Relaxed point defects in ZnAlON (P3m1)

Each is one defect in a periodic cell, named by the atoms that it adds and removes. Nearby atoms may have rearranged, and its site needn't be the most stable one. Unless it was free, the lattice is the bulk crystal's, which may come from another functional.

Zn in place of one N atom (Al16N15O16Zn17, charge +4, atomic moments summing to 0.6 μB), relaxed in r2SCAN:
64
Lattice="7.8386 -2.7154 5.1501 7.8386 -2.7154 -5.1501 1.5677 8.1461 5.1501" pbc="T T T"
Al 7.86 -0.351 -2.615
O 12.518 -3.615 -0.863
O 7.853 -1.017 -0.945
O 4.732 -0.927 -0.865
O 10.966 -0.91 -0.868
O 6.267 1.771 -0.873
O 9.399 1.786 -0.863
Zn 11.014 -2.662 0.024
Zn 3.191 0.03 -0.031
Zn 6.238 -0.004 -0.006
Zn 9.473 0.008 0.025
Zn 7.822 2.66 -0.029
Zn 7.866 -2.704 0.318
N 14.063 -2.67 1.929
N 3.247 0.026 1.933
N 6.315 -0.044 1.938
N 12.513 -0.016 1.92
N 7.817 2.629 1.929
N 10.99 2.652 1.928
N 1.646 2.8 1.933
N 6.187 5.455 1.929
N 10.97 -2.708 1.967
N 9.41 -0.008 1.967
N 4.733 2.732 1.955
Al 12.527 -3.612 2.488
Al 4.798 -0.928 2.487
Al 7.868 -0.862 2.544
Al 10.973 -0.906 2.491
Al 14.046 -0.853 2.476
Al 6.235 1.723 2.464
Al 12.555 1.73 2.476
Al 3.168 1.829 2.486
Al 9.407 1.793 2.487
Al 11.463 4.267 2.533
Al 4.61 4.538 2.464
Al 7.297 4.212 2.566
Zn 9.365 5.409 3.077
O 7.916 4.57 4.217
O 10.884 4.593 4.205
O 10.987 -0.898 4.298
O 6.287 1.838 4.265
O 9.402 1.845 4.285
O 12.506 1.826 4.277
O 4.736 4.525 4.265
O 7.841 -0.853 4.365
O 15.622 1.778 4.356
O 3.182 7.217 4.365
Zn 6.23 0.035 5.12
Zn 9.46 0.032 5.118
Zn 12.553 0.006 5.136
Zn 4.706 2.717 5.111
Zn 10.954 2.687 5.143
Zn 14.053 2.729 5.122
Zn 3.146 5.377 5.12
Zn 7.845 2.651 5.172
Zn 6.219 5.468 5.172
N 7.818 2.71 7.122
N 10.958 2.776 7.088
N 6.256 5.415 7.122
N 9.4 5.427 7.329
Al 9.435 1.905 7.637
Al 7.789 4.497 7.689
Al 11.027 4.53 7.695
Zn 9.396 5.425 9.937

Zn in place of one N atom (Al16N15O16Zn17, charge -2, atomic moments summing to 0.6 μB), loosely relaxed in r2SCAN:
64
Lattice="7.8386 -2.7154 5.1501 7.8386 -2.7154 -5.1501 1.5677 8.1461 5.1501" pbc="T T T"
Al 7.898 -0.774 -2.555
O 12.62 -3.693 -0.809
O 10.98 -0.901 -0.805
O 4.656 -0.848 -0.791
O 6.323 1.883 -0.782
O 9.382 1.913 -0.808
O 7.853 -0.816 -0.743
Zn 11.092 -2.716 -0.017
Zn 6.218 0.069 -0.013
Zn 9.463 0.101 -0.016
Zn 14.212 -2.88 0.12
Zn 2.997 0.023 0.1
Zn 12.537 -0.002 0.071
Zn 4.733 2.732 0.058
Zn 10.88 2.888 0.121
Zn 7.905 2.921 0.15
Zn 9.317 5.375 1.53
N 7.858 -2.705 1.902
N 11.027 -2.667 1.927
N 6.257 -0.04 1.924
N 9.474 0.021 1.928
N 12.565 0.013 2.032
N 4.69 2.708 2.028
N 14.095 -2.661 2.087
N 3.265 0.003 2.07
N 7.753 2.561 2.115
N 11.015 2.674 2.088
N 1.634 2.824 2.07
N 6.094 5.434 2.115
Al 7.873 -0.844 2.335
Al 4.773 -0.957 2.53
Al 10.999 -0.891 2.524
Al 3.133 1.809 2.548
Al 12.529 -3.612 2.562
Al 14.125 -0.859 2.566
Al 6.195 1.706 2.568
Al 9.407 1.795 2.563
Al 12.59 1.8 2.566
Al 7.607 4.392 2.599
Al 4.575 4.513 2.568
Al 11.121 4.51 2.596
O 7.867 -0.704 4.097
O 15.548 1.737 4.059
O 3.327 7.163 4.095
O 10.998 -0.891 4.341
O 6.172 1.697 4.374
O 9.431 1.741 4.359
O 12.631 1.819 4.368
O 7.698 4.445 4.426
O 4.556 4.497 4.374
O 11.06 4.493 4.408
Zn 7.872 -2.698 4.52
Zn 9.378 5.414 4.988
Zn 7.802 2.568 5.114
Zn 11.007 2.633 5.136
Zn 6.124 5.473 5.114
Zn 9.357 -0.132 5.25
Zn 14.319 2.671 5.3
N 7.828 2.688 7.06
N 10.932 2.722 7.073
N 6.243 5.435 7.059
Al 7.806 4.506 7.458
Al 11.045 4.524 7.483
Al 9.396 1.895 7.68

Zn in place of one Al atom (Al15N16O16Zn17, charge -1), relaxed in r2SCAN:
64
Lattice="7.8386 -2.7154 5.1501 7.8386 -2.7154 -5.1501 1.5677 8.1461 5.1501" pbc="T T T"
Zn 7.845 -0.901 -2.726
O 12.526 -3.632 -0.865
O 4.685 -0.907 -0.859
O 10.987 -0.906 -0.859
O 6.265 1.819 -0.86
O 9.411 1.825 -0.861
O 7.837 -0.906 -0.701
Zn 10.966 -2.714 -0.011
Zn 3.125 0.005 -0.006
Zn 6.264 -0.001 -0.012
Zn 9.406 0.002 -0.012
Zn 7.835 2.71 -0.011
N 13.999 -2.651 1.917
N 1.688 2.785 1.916
N 9.404 5.303 1.916
N 10.952 -2.707 1.954
N 3.138 -0.001 1.96
N 6.263 -0.001 1.969
N 9.412 0.006 1.969
N 12.536 0.02 1.957
N 4.728 2.72 1.957
N 7.833 2.692 1.954
N 10.989 2.701 1.955
N 6.273 5.433 1.963
Al 12.531 -3.608 2.475
Al 4.701 -0.904 2.481
Al 7.838 -0.905 2.47
Al 10.977 -0.9 2.477
Al 14.1 -0.902 2.476
Al 3.15 1.819 2.476
Al 6.274 1.803 2.483
Al 9.412 1.814 2.476
Al 12.546 1.813 2.483
Al 4.707 4.529 2.478
Al 7.842 4.51 2.477
Al 10.97 4.516 2.475
O 7.837 -0.904 4.283
O 10.983 -0.91 4.283
O 6.273 1.816 4.288
O 9.406 1.823 4.282
O 12.541 1.811 4.294
O 15.658 1.805 4.287
O 4.7 4.525 4.289
O 7.826 4.512 4.293
O 10.977 4.518 4.289
O 3.14 7.242 4.286
Zn 6.264 -0.006 5.141
Zn 9.404 0 5.14
Zn 12.536 -0.003 5.142
Zn 4.707 2.712 5.142
Zn 7.837 2.705 5.145
Zn 10.968 2.713 5.141
Zn 14.108 2.716 5.148
Zn 3.133 5.438 5.14
Zn 6.271 5.432 5.133
Zn 9.401 5.426 5.139
N 7.839 2.72 7.111
N 10.99 2.738 7.107
N 6.271 5.434 7.102
N 9.397 5.424 7.12
Al 9.421 1.82 7.623
Al 7.833 4.526 7.632
Al 10.969 4.536 7.631
Zn 9.397 5.431 10.291

Al in place of one O atom (Al17N16O15Zn16, charge +1), loosely relaxed in r2SCAN:
64
Lattice="7.8386 -2.7154 5.1501 7.8386 -2.7154 -5.1501 1.5677 8.1461 5.1501" pbc="T T T"
N 7.842 -2.703 -3.188
Al 7.853 -0.881 -2.811
O 6.377 2.122 -0.986
O 9.3 2.165 -0.991
O 12.497 -3.582 -0.858
O 10.846 -0.901 -0.858
Al 7.854 1.177 -0.88
O 4.827 -0.916 -0.834
Zn 12.437 -0.01 -0.069
Zn 10.928 -2.737 0.005
Zn 3.249 -0.014 0.003
Zn 4.723 2.699 -0.013
Zn 10.961 2.696 -0.011
Zn 6.579 -0.672 0.077
Zn 9.095 -0.648 0.067
Zn 7.779 3.297 0.237
N 12.482 0.02 1.892
N 4.706 2.688 1.948
N 10.947 2.704 1.94
N 1.586 2.762 1.944
N 11.008 -2.733 1.975
N 14.113 -2.678 1.956
N 6.285 -0.073 1.973
N 9.386 -0.066 1.967
N 3.129 -0.001 1.961
N 7.829 2.717 2.019
N 6.301 5.428 1.982
Al 14.047 -0.821 2.325
Al 9.409 1.754 2.445
Al 12.568 -3.619 2.511
Al 7.842 -0.988 2.543
Al 4.685 -0.921 2.484
Al 10.972 -0.927 2.474
Al 6.251 1.746 2.459
Al 3.125 1.802 2.486
Al 12.517 1.811 2.467
Al 4.731 4.503 2.467
Al 10.976 4.51 2.481
Al 7.855 4.55 2.577
O 7.859 -0.883 4.348
O 11.03 -0.926 4.284
O 6.202 1.785 4.27
O 9.408 1.772 4.258
O 12.541 1.793 4.277
O 15.637 2.051 4.277
O 4.671 4.517 4.27
O 7.831 4.47 4.348
O 10.974 4.46 4.281
O 3.236 7.234 4.332
Zn 7.94 -2.697 5.11
Zn 6.242 -0.013 5.107
Zn 9.468 -0.012 5.103
Zn 7.812 2.645 5.062
Zn 10.971 2.684 5.096
Zn 6.236 5.373 5.144
Zn 14 2.808 5.166
Zn 9.429 5.412 5.176
N 7.83 2.71 7.028
N 11.05 2.718 7.055
N 6.249 5.417 7.103
N 9.434 5.326 7.236
Al 9.467 1.907 7.481
Al 7.826 4.522 7.627
Al 11.021 4.498 7.672

Al in place of one O atom (Al17N16O15Zn16, charge +3), loosely relaxed in r2SCAN:
64
Lattice="7.8386 -2.7154 5.1501 7.8386 -2.7154 -5.1501 1.5677 8.1461 5.1501" pbc="T T T"
N 7.832 -2.561 -3.169
Al 7.655 -1.008 -1.848
O 12.445 -3.652 -0.818
O 4.812 -0.896 -0.836
O 10.9 -0.877 -0.829
O 6.303 1.699 -0.833
O 9.392 1.734 -0.828
Zn 13.793 -2.54 -0.093
Zn 9.398 5.058 -0.086
Zn 10.901 -2.686 0.03
Zn 3.2 -0.034 0.026
Zn 12.477 0.055 0.022
Zn 7.825 2.638 0.028
Zn 10.99 2.63 0.022
Zn 4.802 2.701 0.016
Zn 9.322 -0.049 0.084
Zn 7.83 -2.668 0.163
Zn 6.307 -0.031 0.163
Al 15.76 -3.577 1.076
N 1.512 2.683 1.927
N 14.243 -2.8 1.982
N 10.998 -2.726 1.987
N 3.134 0.005 1.983
N 12.559 -0.023 1.981
N 4.687 2.712 1.978
N 7.843 2.743 1.986
N 10.962 2.743 1.981
N 6.268 5.43 1.982
N 7.845 -2.709 2.107
N 6.277 0.005 2.107
N 9.404 0 2.058
Al 12.538 -3.648 2.507
Al 4.677 -0.925 2.518
Al 10.998 -0.921 2.505
Al 14.133 -0.904 2.508
Al 3.135 1.797 2.509
Al 9.405 1.841 2.505
Al 12.534 1.806 2.504
Al 6.266 1.85 2.525
Al 4.698 4.522 2.499
Al 7.812 4.537 2.508
Al 10.988 4.547 2.51
Al 7.848 -0.898 2.629
O 11.066 -0.957 4.312
O 15.6 1.744 4.33
O 12.504 1.789 4.317
O 6.261 1.905 4.338
O 9.408 1.918 4.313
O 4.719 4.535 4.305
O 7.901 4.617 4.315
O 10.895 4.61 4.319
O 3.211 7.185 4.338
O 7.832 -0.905 4.497
Zn 9.841 0.252 5.08
Zn 14.057 2.686 5.177
Zn 7.842 2.789 5.176
Zn 11.012 2.808 5.167
Zn 6.261 5.426 5.171
N 7.841 2.712 7.133
N 10.964 2.703 7.128
N 6.263 5.427 7.133
Al 9.394 1.817 7.659
Al 7.809 4.513 7.666
Al 11.003 4.502 7.675

Al in place of one O atom (Al17N16O15Zn16, charge +5), loosely relaxed in r2SCAN:
64
Lattice="7.8386 -2.7154 5.1501 7.8386 -2.7154 -5.1501 1.5677 8.1461 5.1501" pbc="T T T"
Al 8.007 -0.809 -3.778
N 7.767 -2.612 -3.182
Al 6.453 -1.698 -1.975
O 5.067 -0.96 -0.997
O 10.951 -0.837 -0.852
O 9.454 1.758 -0.851
O 12.447 -3.635 -0.784
O 6.307 1.713 -0.838
Zn 13.918 -2.624 -0.109
Zn 9.392 5.217 -0.109
Zn 10.886 -2.629 -0.043
Zn 7.871 2.598 -0.041
Zn 4.812 2.761 0.028
Zn 3.068 0.066 0.079
Zn 9.644 0.138 0.178
Zn 6.017 0.197 0.28
N 1.678 2.78 1.819
N 10.873 -2.649 1.924
N 7.845 2.596 1.926
N 14.164 -2.825 1.968
N 3.137 0.027 2.001
N 12.575 -0.022 1.979
N 4.759 2.743 1.986
N 10.972 2.756 1.979
N 6.377 5.493 2.009
N 6.263 -0.026 2.146
N 9.409 0.004 2.088
Al 12.36 -3.524 2.315
Al 7.83 4.321 2.318
Al 11.011 -0.89 2.511
Al 14.139 -0.932 2.515
Al 9.438 1.837 2.512
Al 12.533 1.806 2.504
Al 3.169 1.856 2.488
Al 4.74 4.546 2.522
Al 10.962 4.567 2.512
Al 4.654 -0.938 2.559
Al 6.269 1.814 2.554
Al 7.856 -0.896 2.656
O 7.968 4.878 4.153
O 11.128 -0.964 4.301
O 12.537 1.808 4.316
O 9.432 1.973 4.302
O 4.765 4.561 4.317
O 10.906 4.605 4.31
O 15.619 1.736 4.366
O 6.3 1.885 4.352
O 3.217 7.229 4.351
O 7.889 -0.877 4.615
Zn 9.816 0.235 5.027
Zn 7.861 2.612 5.235
Zn 14.084 2.7 5.158
Zn 4.709 2.77 5.177
Zn 11.067 2.787 5.177
Zn 3.189 5.409 5.177
Zn 6.247 5.414 5.227
Zn 9.45 5.113 5.427
N 11.027 2.751 7.136
N 7.863 2.704 7.153
N 6.263 5.427 7.151
N 9.38 5.436 7.294
Al 9.464 1.817 7.64
Al 7.785 4.501 7.709
Al 10.977 4.524 7.703

Al in place of one O atom (Al17N16O15Zn16, charge -1), loosely relaxed in r2SCAN:
64
Lattice="7.8386 -2.7154 5.1501 7.8386 -2.7154 -5.1501 1.5677 8.1461 5.1501" pbc="T T T"
N 7.843 -2.628 -3.154
Al 7.859 -0.745 -2.778
O 9.433 1.998 -1.115
Al 7.812 1.203 -0.962
O 10.815 -0.89 -0.893
O 12.411 -3.649 -0.834
O 4.864 -0.894 -0.839
Zn 10.894 -2.709 0.017
Zn 0.074 -0.004 0
Zn 3.253 -0.03 0.001
Zn 4.785 2.661 -0.024
Zn 10.906 2.66 -0.015
Zn 7.876 -2.639 0.085
Zn 6.593 -0.508 0.149
Zn 9.066 -0.538 0.103
Zn 7.789 3.104 0.359
N 14.061 -2.695 1.814
N 12.459 0.033 1.825
N 1.644 2.734 1.792
N 4.73 2.692 1.95
N 10.943 2.723 1.945
N 10.982 -2.738 1.986
N 3.129 -0.018 1.962
N 6.302 5.435 2.001
N 6.247 -0.076 2.11
N 9.407 -0.05 2.062
Al 14.036 -0.855 2.204
N 7.839 2.784 2.229
Al 3.122 1.802 2.444
Al 12.574 -3.601 2.489
Al 7.841 -0.994 2.536
Al 4.66 -0.948 2.524
Al 10.99 -0.929 2.474
Al 6.267 1.759 2.504
Al 9.407 1.772 2.489
Al 12.51 1.795 2.462
Al 4.738 4.511 2.469
Al 10.951 4.542 2.487
Al 7.874 4.625 2.631
O 14.099 -0.627 3.977
O 11.1 -0.971 4.267
O 7.857 -0.933 4.336
O 6.183 1.814 4.308
O 9.44 1.798 4.291
O 12.539 1.775 4.268
O 15.647 1.891 4.346
O 10.94 4.49 4.284
O 4.687 4.554 4.27
O 7.86 4.592 4.407
O 3.234 7.211 4.351
Zn 6.217 -0.051 5.012
Zn 9.497 -0.049 4.999
Zn 4.557 2.726 5.034
Zn 7.827 2.707 5.01
Zn 11.005 2.708 5.085
Zn 14.037 2.739 5.179
Zn 6.238 5.422 5.172
N 7.844 2.695 6.981
N 11.07 2.723 7.03
N 6.255 5.394 7.135
N 9.418 5.309 7.285
Al 9.483 1.843 7.398
Al 7.826 4.466 7.671
Al 11.008 4.48 7.693

Al in place of one O atom (Al17N16O15Zn16, charge -3), loosely relaxed in r2SCAN:
64
Lattice="7.8386 -2.7154 5.1501 7.8386 -2.7154 -5.1501 1.5677 8.1461 5.1501" pbc="T T T"
N 7.831 -2.652 -3.162
Al 7.85 -0.762 -2.62
O 11.194 -0.958 -0.951
O 6.469 2.219 -1.043
O 9.268 2.215 -1.023
O 4.507 -0.997 -0.921
O 12.349 -3.662 -0.808
Al 7.836 0.928 -0.766
Zn 7.853 -2.426 -0.075
Zn 10.926 2.661 -0.051
Zn 10.796 -2.677 -0.024
Zn 3.124 -0.035 0.018
Zn 4.845 2.641 -0.035
Zn 9.352 -0.517 0.142
Zn 6.321 -0.538 0.152
Zn 7.902 3.171 0.162
N 14.039 -2.714 1.819
N 1.654 2.721 1.811
N 12.54 -0.016 1.925
N 4.761 2.699 1.915
N 10.96 2.697 1.914
N 10.949 -2.744 1.95
N 3.099 -0.031 1.964
N 7.861 2.751 2.036
N 6.275 5.402 1.96
N 6.208 -0.075 2.219
N 9.457 -0.068 2.198
Al 14.148 -0.895 2.343
Al 3.167 1.8 2.433
Al 12.525 -3.629 2.453
Al 7.838 -0.962 2.523
Al 11.024 -0.961 2.518
Al 6.288 1.762 2.479
Al 9.421 1.759 2.463
Al 12.514 1.778 2.473
Al 4.716 4.493 2.476
Al 10.933 4.515 2.482
Al 4.629 -0.946 2.559
Al 7.855 4.58 2.554
O 11.153 -0.985 4.304
O 7.854 -0.895 4.34
O 6.305 1.846 4.277
O 9.443 1.817 4.262
O 12.505 1.767 4.276
O 15.638 2.039 4.264
O 10.912 4.408 4.257
O 4.68 4.508 4.278
O 7.829 4.515 4.315
O 3.123 7.234 4.318
Zn 6.184 -0.025 5
Zn 9.505 -0.032 5.004
Zn 7.888 2.718 5.042
Zn 4.73 2.71 5.127
Zn 10.973 2.692 5.144
Zn 6.28 5.418 5.141
Zn 7.879 -2.644 5.17
Zn 14.006 2.73 5.159
N 7.85 2.745 6.964
N 11.011 2.694 7.097
N 6.227 5.403 7.117
N 9.411 5.367 7.18
Al 9.393 1.818 7.512
Al 7.833 4.523 7.606
Al 10.963 4.501 7.658

Al in place of one O atom (Al17N16O15Zn16, charge +2, atomic moments summing to 0.6 μB), loosely relaxed in r2SCAN:
64
Lattice="7.8386 -2.7154 5.1501 7.8386 -2.7154 -5.1501 1.5677 8.1461 5.1501" pbc="T T T"
Al 7.848 -0.995 -3.712
Al 4.791 -0.876 -2.585
Al 7.856 0.582 -1.636
O 6.435 1.741 -1.019
O 9.244 1.791 -1.024
O 12.451 -3.622 -0.803
O 4.863 -0.864 -0.779
O 10.817 -0.858 -0.807
Zn 13.891 -2.56 -0.08
Zn 10.893 -2.7 0.035
Zn 3.235 -0.033 0.044
Zn 12.397 0.056 -0.041
Zn 10.931 2.601 -0.012
Zn 4.818 2.661 -0.006
Zn 7.847 -2.644 0.109
Zn 7.801 2.76 0.078
Zn 6.532 -0.413 0.222
Zn 9.121 -0.44 0.216
N 9.406 5.377 1.807
N 12.466 0.059 1.92
N 11.059 -2.693 2.005
N 14.234 -2.641 1.983
N 3.11 0.039 1.998
N 4.67 2.722 1.964
N 7.81 2.727 2.006
N 10.937 2.721 1.951
N 1.466 2.8 1.975
N 6.315 5.477 1.999
N 9.374 -0.034 2.148
N 6.278 -0.028 2.156
Al 14.028 -0.749 2.317
Al 4.655 -0.896 2.534
Al 10.984 -0.902 2.535
Al 3.074 1.839 2.532
Al 6.238 1.821 2.51
Al 9.385 1.816 2.495
Al 12.51 1.848 2.483
Al 4.749 4.548 2.471
Al 10.948 4.546 2.467
Al 7.865 4.558 2.5
Al 7.83 -0.936 2.733
O 11.072 -0.937 4.34
O 12.555 1.763 4.292
O 15.568 1.775 4.306
O 6.204 1.918 4.32
O 9.412 1.89 4.304
O 4.692 4.548 4.275
O 7.898 4.606 4.307
O 10.913 4.57 4.281
O 3.288 7.138 4.319
O 7.843 -0.907 4.668
Zn 1.603 7.805 4.985
Zn 9.644 0.142 5.063
Zn 7.826 2.793 5.075
Zn 11.037 2.774 5.075
Zn 6.261 5.425 5.146
Zn 14.068 2.726 5.192
N 7.832 2.755 7.04
N 11.068 2.773 7.039
N 6.245 5.453 7.118
N 9.434 5.399 7.351
Al 9.495 1.992 7.46
Al 7.799 4.547 7.659
Al 11.071 4.537 7.674

Al in place of one O atom (Al17N16O15Zn16, charge +4, atomic moments summing to 0.5 μB), loosely relaxed in r2SCAN:
64
Lattice="7.8386 -2.7154 5.1501 7.8386 -2.7154 -5.1501 1.5677 8.1461 5.1501" pbc="T T T"
Al 7.992 -0.816 -3.776
N 7.774 -2.603 -3.16
Al 6.677 -1.575 -1.733
O 5.034 -0.969 -0.968
O 12.465 -3.635 -0.803
O 10.918 -0.857 -0.849
O 6.306 1.725 -0.836
O 9.419 1.738 -0.849
Zn 13.91 -2.604 -0.091
Zn 9.404 5.203 -0.091
Zn 10.916 -2.656 -0.023
Zn 3.159 0.023 0.042
Zn 12.51 0.047 0.013
Zn 7.861 2.636 -0.022
Zn 4.796 2.726 0.028
Zn 10.999 2.665 0.012
Zn 9.462 0.032 0.109
Zn 6.272 0.138 0.252
N 1.668 2.774 1.816
N 10.924 -2.688 1.943
N 7.837 2.658 1.944
N 14.174 -2.827 1.989
N 3.136 0.013 1.982
N 12.569 -0.023 1.968
N 4.732 2.721 1.987
N 10.967 2.752 1.968
N 6.292 5.443 1.959
N 9.402 -0.002 2.072
N 7.832 -2.702 2.157
N 6.28 -0.012 2.157
Al 12.421 -3.601 2.352
Al 7.795 4.411 2.353
Al 4.667 -0.928 2.538
Al 11.009 -0.906 2.493
Al 14.133 -0.931 2.508
Al 3.149 1.834 2.485
Al 9.424 1.842 2.493
Al 12.526 1.802 2.498
Al 4.706 4.528 2.5
Al 10.963 4.561 2.508
Al 6.267 1.832 2.554
Al 7.859 -0.893 2.69
O 7.948 4.846 4.182
O 11.108 -0.97 4.287
O 12.507 1.791 4.308
O 15.627 1.752 4.347
O 9.418 1.958 4.287
O 4.744 4.549 4.304
O 10.917 4.599 4.314
O 6.296 1.899 4.357
O 3.225 7.219 4.356
O 7.88 -0.881 4.627
Zn 9.802 0.228 5.023
Zn 14.06 2.687 5.137
Zn 7.871 2.721 5.193
Zn 11.03 2.791 5.177
Zn 6.231 5.407 5.215
Zn 9.526 5.364 5.402
N 7.849 2.709 7.132
N 10.993 2.739 7.136
N 6.263 5.426 7.146
Al 9.434 1.812 7.635
Al 7.8 4.505 7.688
Al 10.991 4.512 7.704

Al in place of one O atom (Al17N16O15Zn16, charge -2, atomic moments summing to 0.6 μB), loosely relaxed in r2SCAN:
64
Lattice="7.8386 -2.7154 5.1501 7.8386 -2.7154 -5.1501 1.5677 8.1461 5.1501" pbc="T T T"
N 7.843 -2.645 -3.153
Al 7.897 -0.763 -2.642
O 9.254 2.113 -0.955
O 4.604 -0.965 -0.88
O 11.084 -0.921 -0.924
O 12.387 -3.648 -0.791
Al 7.741 0.966 -0.803
Zn 10.83 -2.71 -0.011
Zn 7.83 -2.543 -0.031
Zn 9.235 -0.628 0.018
Zn 3.15 -0.021 0.009
Zn 4.806 2.644 -0.043
Zn 10.936 2.675 -0.042
Zn 6.332 -0.51 0.227
Zn 7.876 3.189 0.166
N 14.073 -2.701 1.85
N 1.671 2.732 1.819
N 12.523 0.003 1.897
N 4.76 2.695 1.918
N 10.961 2.706 1.917
N 10.962 -2.746 1.959
N 9.433 -0.057 2.027
N 3.11 -0.025 1.969
N 7.856 2.751 2.026
N 6.283 5.414 1.976
N 6.217 -0.083 2.234
Al 14.124 -0.86 2.304
Al 3.171 1.8 2.44
Al 9.42 1.762 2.43
Al 12.547 -3.616 2.474
Al 7.85 -0.964 2.515
Al 11.003 -0.944 2.464
Al 6.288 1.759 2.481
Al 12.513 1.788 2.474
Al 4.722 4.496 2.475
Al 10.944 4.515 2.492
Al 4.635 -0.947 2.572
Al 7.862 4.582 2.556
O 14.278 -0.471 4.076
O 9.435 1.796 4.229
O 11.109 -0.965 4.259
O 7.899 -0.887 4.327
O 6.29 1.849 4.284
O 12.509 1.772 4.281
O 15.652 2.046 4.278
O 10.93 4.394 4.274
O 4.68 4.519 4.275
O 7.838 4.527 4.327
O 3.145 7.229 4.326
Zn 6.229 -0.026 5.018
Zn 9.518 -0.014 5.033
Zn 7.892 2.706 5.043
Zn 4.695 2.711 5.099
Zn 7.9 -2.64 5.172
Zn 10.958 2.665 5.151
Zn 14.005 2.736 5.172
Zn 6.257 5.408 5.151
N 7.863 2.745 6.976
N 11.007 2.69 7.109
N 6.237 5.405 7.125
N 9.419 5.356 7.203
Al 9.402 1.818 7.538
Al 7.837 4.525 7.622
Al 10.977 4.494 7.667

Al in place of one N atom (Al17N15O16Zn16, charge +2), loosely relaxed in r2SCAN:
64
Lattice="7.8386 -2.7154 5.1501 7.8386 -2.7154 -5.1501 1.5677 8.1461 5.1501" pbc="T T T"
Al 7.84 -0.866 -2.579
O 12.575 -3.608 -0.861
O 4.728 -0.884 -0.854
O 11 -0.872 -0.865
O 6.209 1.769 -0.873
O 7.855 -0.928 -0.799
O 9.384 1.788 -0.843
Zn 7.735 2.71 -0.18
Zn 11.095 -2.639 0.016
Zn 3.148 0.023 0.013
Zn 6.264 -0.009 -0.006
Zn 9.441 -0.005 0
Al 9.407 3.93 1.285
N 11.004 -2.683 1.934
N 6.317 0.036 1.941
N 4.738 2.733 1.926
N 14.125 -2.749 1.955
N 3.198 0.038 1.99
N 9.423 -0.009 1.957
N 12.528 0.026 1.952
N 1.565 2.673 1.982
N 7.932 2.825 1.954
N 10.876 2.823 1.951
N 6.221 5.466 1.983
Al 12.528 -3.587 2.5
Al 4.769 -0.881 2.49
Al 7.853 -0.898 2.453
Al 10.983 -0.909 2.499
Al 14.083 -0.918 2.475
Al 3.176 1.843 2.489
Al 6.279 1.824 2.46
Al 12.54 1.827 2.477
Al 4.67 4.518 2.469
Al 9.405 1.707 2.587
Al 7.61 4.581 2.758
Al 11.222 4.57 2.761
O 15.416 1.766 4.155
O 3.38 7.19 4.162
O 7.848 -0.88 4.254
O 10.972 -0.891 4.303
O 6.295 1.804 4.255
O 9.387 1.772 4.342
O 12.483 1.848 4.267
O 4.737 4.47 4.273
O 7.78 4.513 4.485
O 11.04 4.524 4.485
Zn 3.201 5.41 4.96
Zn 6.302 -0.018 5.14
Zn 12.522 0.032 5.112
Zn 4.741 2.687 5.146
Zn 9.399 -0.07 5.178
Zn 7.816 2.639 5.186
Zn 10.949 2.65 5.186
Zn 14.078 2.739 5.155
Zn 9.407 5.427 5.203
Zn 6.172 5.51 5.166
N 7.813 2.678 7.117
N 10.947 2.678 7.119
N 6.216 5.48 7.085
N 9.394 5.41 7.179
Al 7.76 4.505 7.547
Al 9.379 1.794 7.638
Al 11.029 4.508 7.551
Zn 9.392 5.379 9.821

Al in place of one N atom (Al17N15O16Zn16, charge +4), relaxed in r2SCAN:
64
Lattice="7.8386 -2.7154 5.1501 7.8386 -2.7154 -5.1501 1.5677 8.1461 5.1501" pbc="T T T"
Al 7.897 -0.686 -2.684
O 4.742 -0.883 -0.89
O 7.881 -0.947 -0.938
O 11.008 -0.887 -0.878
O 12.576 -3.563 -0.842
O 6.322 1.809 -0.84
O 9.476 1.812 -0.847
Zn 6.331 -0.025 -0.077
Zn 7.888 2.733 -0.058
Zn 7.869 -2.696 0.001
Zn 10.972 -2.692 -0.008
Zn 3.181 0.048 -0.048
Zn 9.429 -0.011 -0.01
Zn 0.09 0.051 0.017
Zn 12.458 -0.052 0.072
N 7.853 -2.706 1.944
N 11.004 -2.715 1.949
N 14.128 -2.69 1.912
N 6.315 -0.083 1.896
N 3.213 0.049 1.924
N 9.423 0.023 1.947
N 11.007 2.719 1.912
N 1.648 2.758 1.924
N 12.556 0.008 1.981
N 4.824 2.787 1.967
N 7.824 2.823 1.974
N 6.356 5.358 1.981
Al 8.17 4.711 2.162
Al 6.317 1.66 2.267
Al 4.588 4.642 2.258
Al 12.566 -3.612 2.464
Al 4.749 -0.899 2.506
Al 7.892 -0.919 2.479
Al 10.985 -0.9 2.485
Al 14.117 -0.877 2.499
Al 3.202 1.849 2.477
Al 9.427 1.825 2.459
Al 12.57 1.802 2.501
Al 11.193 4.466 2.465
Al 6.419 3.721 3.43
O 7.858 4.535 4.117
O 6.346 2.044 4.156
O 4.931 4.486 4.159
O 10.957 4.584 4.21
O 7.867 -0.879 4.302
O 11.022 -0.877 4.29
O 9.441 1.83 4.255
O 12.564 1.854 4.312
O 15.754 1.855 4.341
O 3.173 7.254 4.301
Zn 6.308 0.03 5.101
Zn 9.471 0.017 5.102
Zn 12.585 0.023 5.094
Zn 14.149 2.745 5.094
Zn 10.976 2.779 5.065
Zn 3.187 5.445 5.098
Zn 8.036 2.653 5.266
Zn 6.306 5.643 5.277
N 10.919 2.799 7.039
N 7.853 2.732 7.161
N 6.293 5.437 7.167
Al 10.987 4.579 7.628
Al 9.431 1.848 7.652
Al 7.879 4.549 7.67
